Relaxed structures: P42/mnm SnO2(101) on P21 Te2O5(10-1)

3 cells of SnO2(101) on 2 of Te2O5(10-1), with [010] along [010]; the film is strained by −1.5% and −3.3% in the plane and +2.0% along its normal. The learned potential PET-MAD placed the film on the substrate, for up to three pairs of terminations. DFT then relaxed up to 6 Å on each side of the interface, with the rest of the substrate held and the rest of the film rigid, and the same atoms of each slab alone.

The interface (164 O, 42 Sn and 32 Te atoms), relaxed in r2SCAN+rVV10:
238
Lattice="4.6808 0 0 0 16.6225 0 0 0 51.84" pbc="T T F"
O 3.76 1.357 6.765
O 3.76 9.668 6.765
O 3.308 6.881 7.277
O 3.308 15.192 7.277
Te 4.579 5.398 7.874
Te 4.579 13.709 7.874
Te 4.166 0.156 8.019
Te 4.166 8.467 8.019
O 0.825 7.078 8.319
O 0.825 15.389 8.319
O 1.592 4.603 8.523
O 1.592 12.914 8.523
O 0.818 1.357 8.846
O 0.818 9.668 8.846
O 3.154 0.047 9.625
O 3.154 8.358 9.625
O 3.939 5.278 9.722
O 3.939 13.589 9.722
O 2.861 2.749 9.817
O 2.861 11.06 9.817
Te 2.275 4.508 10.378
Te 2.275 12.819 10.378
Te 1.852 1.221 10.458
Te 1.852 9.532 10.458
O 0.983 8.001 11.101
O 0.983 16.313 11.101
O 0.742 2.595 11.317
O 0.742 10.906 11.317
O 3.051 1.174 12.01
O 3.051 9.486 12.01
O 3.36 4.062 12.162
O 3.36 12.373 12.162
Te 4.176 2.538 12.882
Te 0.009 7.54 12.852
Te 4.176 10.849 12.882
Te 0.009 15.851 12.852
O 0.438 0.985 13.479
O 1.652 6.898 13.474
O 0.438 9.296 13.479
O 1.652 15.209 13.474
O 0.71 3.644 13.849
O 0.71 11.956 13.849
O 3.051 2.309 14.427
O 3.051 10.621 14.427
O 2.779 4.969 14.797
O 3.993 7.367 14.802
O 2.779 13.28 14.797
O 3.993 15.678 14.802
Te 1.836 3.416 15.394
Te 2.35 6.725 15.424
Te 1.836 11.727 15.394
Te 2.35 15.036 15.424
O 0.985 1.897 16.045
O 0.985 10.208 16.045
O 0.724 4.744 16.293
O 0.724 13.055 16.293
O 3.064 3.344 16.912
O 3.064 11.655 16.912
O 3.325 6.191 17.16
O 3.325 14.502 17.16
Te 0.009 1.363 17.781
Te 4.176 4.672 17.81
Te 0.009 9.674 17.781
Te 4.176 12.983 17.81
O 1.652 0.721 18.402
O 0.438 3.119 18.408
O 1.652 9.032 18.402
O 0.438 11.43 18.408
O 0.71 5.778 18.777
O 0.71 14.089 18.777
O 3.051 4.443 19.355
O 3.051 12.754 19.355
O 3.993 1.189 19.731
O 2.779 7.102 19.725
O 3.993 9.501 19.731
O 2.779 15.414 19.725
Te 1.836 5.549 20.323
Te 1.836 13.861 20.323
Te 2.35 0.547 20.352
Te 2.35 8.859 20.352
O 0.981 12.321 20.92
O 0.976 4.023 20.957
O 0.716 6.858 21.245
O 0.711 15.167 21.243
O 3.055 5.458 21.861
O 3.054 13.745 21.852
O 3.322 8.312 22.093
O 3.301 16.588 22.107
Te 4.674 11.764 22.609
Te 0.043 3.465 22.697
Te 4.159 6.787 22.779
Te 4.154 15.074 22.779
O 1.722 2.785 23.226
O 1.66 11.058 23.169
O 0.442 13.501 23.322
O 0.426 5.217 23.392
O 0.709 7.898 23.727
O 0.681 16.176 23.758
O 3.029 6.578 24.338
O 3 14.759 24.339
O 4.044 11.525 24.55
O 2.877 0.776 24.649
O 2.864 9.215 24.637
O 4.09 3.152 24.661
Te 2.337 10.992 25.096
Te 2.38 2.558 25.181
Te 1.827 7.753 25.291
Te 1.808 15.906 25.305
O 0.768 9.129 26.119
O 0.772 14.543 26.058
O 0.935 6.365 26.154
O 0.908 0.688 26.259
O 3.052 7.641 26.93
O 2.936 15.86 26.976
O 3.287 1.978 27.099
O 2.934 4.655 27.1
O 3.021 10.405 27.052
O 3.268 13.031 27.085
Sn 4.326 9.024 27.813
Sn 4.316 14.537 27.785
Sn 1.96 6.165 27.926
Sn 1.939 0.713 28.02
Sn 4.141 3.483 28.087
Sn 2.106 11.842 28.125
O 0.598 10.641 28.75
O 0.973 2.354 28.795
O 0.551 5.038 28.84
O 0.921 7.785 28.798
O 0.958 13.373 28.837
O 0.531 16.13 28.802
O 3.34 9.237 29.696
O 3.296 14.761 29.715
O 2.881 0.924 29.808
O 2.907 6.446 29.756
O 3.312 3.672 29.909
O 2.91 11.984 29.931
Sn 1.957 8.039 30.592
Sn 4.33 10.773 30.641
Sn 4.254 16.294 30.628
Sn 1.893 2.487 30.684
Sn 4.298 5.294 30.667
Sn 1.926 13.61 30.658
O 0.514 1.287 31.491
O 0.98 4.081 31.538
O 0.567 6.867 31.513
O 1.029 9.609 31.491
O 0.561 12.383 31.519
O 0.989 15.175 31.524
O 2.888 2.632 32.49
O 3.345 5.403 32.49
O 2.888 8.173 32.49
O 3.345 10.944 32.49
O 2.888 13.714 32.49
O 3.345 16.485 32.49
Sn 4.287 1.447 33.351
Sn 1.947 4.218 33.352
Sn 4.287 6.988 33.351
Sn 1.947 9.759 33.352
Sn 4.287 12.529 33.351
Sn 1.947 15.3 33.352
O 1.005 0.265 34.213
O 0.546 3.036 34.212
O 1.005 5.805 34.213
O 0.546 8.576 34.212
O 1.005 11.346 34.213
O 0.546 14.117 34.212
O 3.345 1.594 35.2
O 2.888 4.364 35.201
O 3.345 7.135 35.2
O 2.888 9.905 35.201
O 3.345 12.676 35.2
O 2.888 15.446 35.201
Sn 1.947 0.41 36.063
Sn 4.287 3.18 36.062
Sn 1.947 5.95 36.063
Sn 4.287 8.72 36.062
Sn 1.947 11.491 36.063
Sn 4.287 14.261 36.062
O 1.005 1.997 36.923
O 0.546 4.768 36.922
O 1.005 7.538 36.923
O 0.546 10.309 36.922
O 1.005 13.078 36.923
O 0.546 15.85 36.922
O 2.888 0.556 37.912
O 3.345 3.327 37.911
O 2.888 6.096 37.912
O 3.345 8.868 37.911
O 2.888 11.637 37.912
O 3.345 14.408 37.911
Sn 1.947 2.142 38.773
Sn 4.287 4.912 38.773
Sn 1.947 7.683 38.773
Sn 4.287 10.453 38.773
Sn 1.947 13.223 38.773
Sn 4.287 15.994 38.773
O 0.546 0.959 39.633
O 1.005 3.729 39.634
O 0.546 6.5 39.633
O 1.005 9.27 39.634
O 0.546 12.041 39.633
O 1.005 14.811 39.634
O 2.863 2.261 40.627
O 3.368 5.034 40.625
O 2.863 7.802 40.627
O 3.368 10.575 40.625
O 2.863 13.343 40.627
O 3.368 16.115 40.625
Sn 4.261 1.1 41.486
Sn 1.974 3.872 41.487
Sn 4.261 6.641 41.486
Sn 1.974 9.412 41.487
Sn 4.261 12.182 41.486
Sn 1.974 14.953 41.487
O 0.495 2.744 42.249
O 0.495 8.285 42.249
O 0.495 13.826 42.249
O 1.058 5.515 42.252
O 1.058 11.056 42.252
O 1.058 16.597 42.252
O 3.413 1.231 43.419
O 2.821 4 43.419
O 3.413 6.771 43.419
O 2.821 9.541 43.419
O 3.413 12.312 43.419
O 2.821 15.082 43.419
Sn 4.454 2.908 44.15
Sn 4.454 8.449 44.15
Sn 4.454 13.99 44.15
Sn 1.782 0.137 44.152
Sn 1.782 5.678 44.152
Sn 1.782 11.218 44.152
O 1.147 1.768 45.045
O 0.404 4.54 45.041
O 1.147 7.309 45.045
O 0.404 10.081 45.041
O 1.147 12.85 45.045
O 0.404 15.621 45.041

The strained slab of P42/mnm SnO2(101) alone (84 O and 42 Sn atoms), relaxed in r2SCAN+rVV10:
126
Lattice="4.6808 0 0 0 16.6225 0 0 0 32" pbc="T T F"
O 3.466 1.84 7.027
O 2.747 4.61 7.028
O 3.466 7.381 7.028
O 2.747 10.151 7.028
O 3.466 12.922 7.028
O 2.747 15.692 7.027
Sn 2.1 0.693 7.917
Sn 4.114 3.463 7.917
Sn 2.1 6.233 7.917
Sn 4.114 9.004 7.917
Sn 2.1 11.775 7.917
Sn 4.114 14.545 7.917
O 1.063 2.369 8.645
O 0.47 5.139 8.645
O 1.063 7.91 8.645
O 0.47 10.681 8.645
O 1.063 13.451 8.645
O 0.47 16.221 8.645
O 2.825 0.851 9.81
O 3.387 3.621 9.809
O 2.825 6.392 9.81
O 3.387 9.162 9.81
O 2.825 11.933 9.81
O 3.387 14.703 9.81
Sn 1.91 2.496 10.579
Sn 4.302 5.266 10.579
Sn 1.91 8.037 10.579
Sn 4.303 10.807 10.579
Sn 1.91 13.578 10.579
Sn 4.302 16.348 10.579
O 0.512 1.338 11.432
O 1.02 4.109 11.432
O 0.512 6.878 11.432
O 1.02 9.649 11.432
O 0.512 12.42 11.432
O 1.02 15.19 11.432
O 2.878 2.639 12.428
O 3.334 5.41 12.428
O 2.878 8.179 12.428
O 3.334 10.95 12.428
O 2.878 13.72 12.428
O 3.334 16.491 12.428
Sn 4.277 1.454 13.289
Sn 1.937 4.225 13.29
Sn 4.277 6.995 13.289
Sn 1.937 9.765 13.29
Sn 4.277 12.536 13.289
Sn 1.937 15.306 13.29
O 0.536 3.042 14.149
O 0.536 8.583 14.149
O 0.536 14.124 14.149
O 0.995 0.271 14.151
O 0.995 5.812 14.151
O 0.995 11.353 14.151
O 3.334 1.601 15.138
O 2.878 4.371 15.139
O 3.334 7.142 15.138
O 2.878 9.912 15.139
O 3.334 12.683 15.138
O 2.878 15.453 15.139
Sn 1.937 0.416 16
Sn 4.277 3.186 16
Sn 1.937 5.957 16
Sn 4.277 8.727 16
Sn 1.937 11.498 16
Sn 4.277 14.268 16
O 0.995 2.003 16.861
O 0.536 4.775 16.86
O 0.995 7.544 16.861
O 0.536 10.315 16.86
O 0.995 13.085 16.861
O 0.536 15.856 16.86
O 2.878 0.562 17.849
O 3.334 3.333 17.849
O 2.878 6.103 17.849
O 3.334 8.874 17.849
O 2.878 11.644 17.849
O 3.334 14.415 17.849
Sn 1.937 2.148 18.711
Sn 4.277 4.918 18.71
Sn 1.937 7.689 18.711
Sn 4.277 10.459 18.71
Sn 1.937 13.23 18.711
Sn 4.277 16 18.71
O 0.536 0.966 19.571
O 0.995 3.736 19.572
O 0.536 6.507 19.571
O 0.995 9.277 19.572
O 0.536 12.048 19.571
O 0.995 14.817 19.572
O 2.853 2.268 20.565
O 3.358 5.04 20.563
O 2.853 7.809 20.565
O 3.358 10.581 20.563
O 2.853 13.35 20.565
O 3.358 16.122 20.563
Sn 4.25 1.107 21.424
Sn 1.964 3.878 21.425
Sn 4.25 6.648 21.424
Sn 1.964 9.419 21.425
Sn 4.25 12.189 21.424
Sn 1.964 14.96 21.425
O 0.485 2.751 22.187
O 1.048 5.522 22.189
O 0.485 8.292 22.187
O 1.048 11.062 22.189
O 0.485 13.832 22.187
O 1.048 16.603 22.189
O 3.403 1.237 23.357
O 2.811 4.007 23.357
O 3.403 6.778 23.357
O 2.811 9.548 23.357
O 3.403 12.319 23.357
O 2.811 15.089 23.357
Sn 1.772 0.143 24.09
Sn 4.444 2.915 24.088
Sn 1.772 5.684 24.09
Sn 4.444 8.456 24.088
Sn 1.772 11.225 24.09
Sn 4.444 13.996 24.088
O 1.137 1.775 24.983
O 0.394 4.546 24.979
O 1.137 7.316 24.983
O 0.394 10.087 24.979
O 1.137 12.856 24.983
O 0.394 15.628 24.979
